Relaxed crystal structures

La3Sb2Te (Immm), relaxed in r2SCAN:
{"group": "Immm", "cell": {"a": 4.624, "b": 13.879, "c": 6.532}, "sites": [["Te", "2a", 0, 0, 0], ["Sb", "4g", 0, 0.3346, 0], ["La", "2c", 0.5, 0.5, 0], ["La", "4h", 0, 0.3285, 0.5]]}

La4ZrSb5 (I4/m), relaxed in r2SCAN:
{"group": "I4/m", "cell": {"a": 10.108, "c": 6.428}, "sites": [["Zr", "2a", 0, 0, 0], ["La", "8h", 0.1989, 0.4059, 0], ["Sb", "2b", 0, 0, 0.5], ["Sb", "8h", 0.2822, 0.0959, 0]]}

La4ZrSnSb4 (I4/m), relaxed in r2SCAN:
{"group": "I4/m", "cell": {"a": 10.13, "c": 6.419}, "sites": [["Zr", "2a", 0, 0, 0], ["La", "8h", 0.1995, 0.4053, 0], ["Sn", "2b", 0, 0, 0.5], ["Sb", "8h", 0.283, 0.0947, 0]]}

La3Sb2As (P-3m1), relaxed in r2SCAN:
{"group": "P-3m1", "cell": {"a": 4.546, "c": 11.196}, "sites": [["As", "1a", 0, 0, 0], ["La", "2d", "1/3", "2/3", 0.1542], ["Sb", "2d", "1/3", "2/3", 0.6724], ["La", "1b", 0, 0, 0.5]]}
